Relaxed structures from a DFT study of the gas-phase oxidative addition Rh(acac) + CH4 → RhH(acac)(CH3); acac: acetylacetonate

They can include metastable forms and fragments. Learned potentials proposed many of the starting structures.

A free molecule (6 C, 11 H, 2 O and 1 Rh atoms, singlet), relaxed in ωB97X-D3(BJ):
20
pbc="F F F"
Rh 0.603 0.501 -1.742
C 0.657 -0.613 -3.417
H -0.372 -0.666 -3.823
H 1.015 -1.644 -3.268
H 1.305 -0.129 -4.175
C -1.013 -2.234 1.005
H -0.252 -3.015 0.852
H -1.899 -2.521 0.419
H -1.278 -2.186 2.069
C -0.48 -0.92 0.488
O -0.206 -0.965 -0.771
C -0.35 0.16 1.361
H -0.638 -0.019 2.397
C 0.076 1.475 1.031
C 0.091 2.531 2.113
H -0.544 3.373 1.799
H 1.117 2.916 2.218
H -0.257 2.152 3.083
O 0.443 1.848 -0.114
H 1.982 -0.044 -1.527
